Relaxed structures: P-3m1 Ag2F(10-10) on Pnma CaZrO3(010)

2 cells of Ag2F(10-10) on 1 of CaZrO3(010), with [0001] along [001]; the film is strained by −2.5% and −2.9% in the plane and +4.1% along its normal. The learned potential PET-MAD placed the film on the substrate, for up to three pairs of terminations. DFT then relaxed up to 6 Å on each side of the interface, with the rest of the substrate held and the rest of the film rigid, and the same atoms of each slab alone.

The interface (20 Ag, 10 Ca, 10 F, 30 O and 10 Zr atoms), relaxed in r2SCAN+rVV10:
80
Lattice="5.572 0 0 0 5.7655 0 0 0 46.08" pbc="T T F"
O 3.321 2.58 6.813
O 5.037 5.459 6.813
Ca 2.929 0.346 6.992
Ca 5.432 3.229 6.993
O 1.045 1.763 8.333
O 1.741 4.645 8.331
Zr 0.021 0.01 8.748
Zr 2.767 2.892 8.748
O 3.823 1.065 9.171
O 4.538 3.946 9.169
O 0.596 0.247 10.791
Ca 5.514 2.579 10.796
O 2.19 3.131 10.79
Ca 2.843 5.461 10.797
O 3.882 1.151 12.32
O 4.475 4.034 12.32
Zr 0 0 12.775
Zr 2.786 2.883 12.775
O 1.096 1.732 13.229
O 1.69 4.615 13.229
Ca 2.711 0.302 14.774
O 3.383 2.644 14.774
Ca 0.075 3.185 14.774
O 4.975 5.527 14.774
O 1.096 1.732 16.32
O 1.69 4.615 16.32
Zr 0 0 16.774
Zr 2.786 2.883 16.774
O 3.882 1.151 17.228
O 4.475 4.034 17.228
O 0.597 0.239 18.774
Ca 5.497 2.581 18.774
O 2.189 3.122 18.774
Ca 2.861 5.464 18.774
O 3.883 1.153 20.314
O 4.467 4.039 20.308
Zr 2.78 2.876 20.765
Zr 0.004 5.759 20.762
O 1.085 1.741 21.199
O 1.692 4.62 21.209
Ca 2.708 0.273 22.787
O 3.385 2.65 22.781
Ca 0.081 3.155 22.798
O 4.967 5.531 22.777
O 1.214 1.582 24.161
O 1.593 4.485 24.193
Zr 0.031 0.027 24.704
Zr 2.777 2.907 24.726
O 4.453 4.028 25.131
O 3.923 1.159 25.159
F 1.677 2.848 26.628
F 0.71 5.732 26.813
Ag 4.861 3.555 27.243
Ag 3.93 0.783 27.294
Ag 2.3 4.291 28.298
Ag 1.707 1.321 28.666
Ag 4.106 2.455 29.624
Ag 4.316 5.335 29.688
F 0.583 3.883 30.181
F 0.368 1.046 30.607
Ag 2.1 5.351 31.327
Ag 2.063 2.506 31.438
Ag 4.211 1.045 32.333
Ag 4.266 3.924 32.267
F 0.391 2.497 33.209
F 0.391 5.38 33.209
Ag 2.095 1.012 34.089
Ag 2.095 3.895 34.089
Ag 4.291 2.462 34.986
Ag 4.291 5.345 34.986
F 0.21 1.014 36.147
F 0.21 3.897 36.147
Ag 2.09 2.455 36.622
Ag 2.09 5.338 36.622
Ag 4.063 1.012 37.953
Ag 4.063 3.895 37.953
Ag 1.589 1.018 39.002
Ag 1.589 3.901 39.002
F 5.384 2.453 39.263
F 5.384 5.335 39.263

The strained slab of P-3m1 Ag2F(10-10) alone (20 Ag and 10 F atoms), relaxed in r2SCAN+rVV10:
30
Lattice="5.572 0 0 0 5.7655 0 0 0 25.6" pbc="T T F"
F 0.939 2.471 6.732
F 0.939 5.354 6.732
Ag 4.728 1.03 7.007
Ag 4.728 3.913 7.007
Ag 2.254 1.031 8.054
Ag 2.254 3.913 8.054
Ag 4.24 2.474 9.367
Ag 4.24 5.357 9.367
F 0.547 1.034 9.892
F 0.547 3.916 9.892
Ag 2.067 2.478 11.008
Ag 2.067 5.361 11.008
Ag 4.239 1.044 11.915
Ag 4.239 3.927 11.915
F 0.38 2.506 12.828
F 0.38 5.389 12.828
Ag 2.084 1.022 13.708
Ag 2.084 3.904 13.708
Ag 4.28 2.472 14.605
Ag 4.28 5.355 14.605
F 0.199 1.024 15.767
F 0.199 3.907 15.767
Ag 2.079 2.465 16.241
Ag 2.079 5.348 16.241
Ag 4.052 1.022 17.572
Ag 4.052 3.904 17.572
Ag 1.578 1.028 18.621
Ag 1.578 3.911 18.621
F 5.373 2.462 18.881
F 5.373 5.345 18.881

The interface (20 Ag, 10 Ca, 10 F, 30 O and 10 Zr atoms), relaxed in r2SCAN+rVV10:
80
Lattice="5.572 0 0 0 5.7655 0 0 0 46.08" pbc="T T F"
O 3.847 1.101 6.837
O 4.512 3.982 6.834
Zr 5.446 0.007 7.26
Zr 2.91 2.891 7.26
O 1.19 1.575 7.616
O 1.596 4.459 7.616
Ca 2.647 0.253 9.055
Ca 0.138 3.135 9.056
O 3.409 2.646 9.172
O 4.949 5.529 9.172
O 1.104 1.714 10.695
O 1.682 4.597 10.695
Zr 2.782 2.864 11.179
Zr 0.004 5.747 11.18
O 3.882 1.151 11.623
O 4.475 4.034 11.623
O 0.597 0.239 13.169
Ca 5.497 2.581 13.169
O 2.189 3.122 13.169
Ca 2.861 5.464 13.169
O 3.882 1.151 14.714
O 4.475 4.034 14.714
Zr 0 0 15.169
Zr 2.786 2.883 15.169
O 1.096 1.732 15.623
O 1.69 4.615 15.623
Ca 2.711 0.302 17.168
O 3.383 2.644 17.168
Ca 0.075 3.185 17.168
O 4.975 5.527 17.168
O 1.096 1.732 18.714
O 1.69 4.615 18.714
Zr 0 0 19.168
Zr 2.786 2.883 19.168
O 3.882 1.151 19.622
O 4.475 4.034 19.622
Ca 5.512 2.576 21.128
Ca 2.846 5.462 21.132
O 0.601 0.241 21.17
O 2.186 3.121 21.171
O 3.884 1.153 22.63
O 4.481 4.034 22.626
Zr 5.511 0.007 23.18
Zr 2.851 2.891 23.169
O 1.149 1.678 23.679
O 1.652 4.566 23.667
Ca 2.572 0.359 25.107
O 3.559 2.541 25.093
Ca 0.239 3.249 25.113
O 4.795 5.424 25.088
F 1.076 1.741 26.748
F 1.48 4.615 26.659
Ag 3.649 3.121 27.131
Ag 4.773 0.203 27.197
Ag 2.104 0.29 28.43
Ag 1.632 3.147 28.799
Ag 4.146 1.689 29.515
Ag 4.101 4.533 29.518
F 0.377 0.206 30.323
F 0.21 3.096 30.607
Ag 2.019 1.642 31.328
Ag 2.009 4.558 31.357
Ag 4.199 0.213 32.216
Ag 4.129 3.095 32.311
F 0.325 1.641 33.167
F 0.325 4.523 33.167
Ag 2.029 0.242 34.046
Ag 2.029 3.125 34.046
Ag 4.225 1.675 34.944
Ag 4.225 4.558 34.944
F 0.144 0.24 36.105
F 0.144 3.123 36.105
Ag 2.024 1.682 36.58
Ag 2.024 4.565 36.58
Ag 3.996 0.242 37.911
Ag 3.996 3.125 37.911
Ag 1.523 0.236 38.96
Ag 1.523 3.119 38.96
F 5.318 1.685 39.22
F 5.318 4.567 39.22
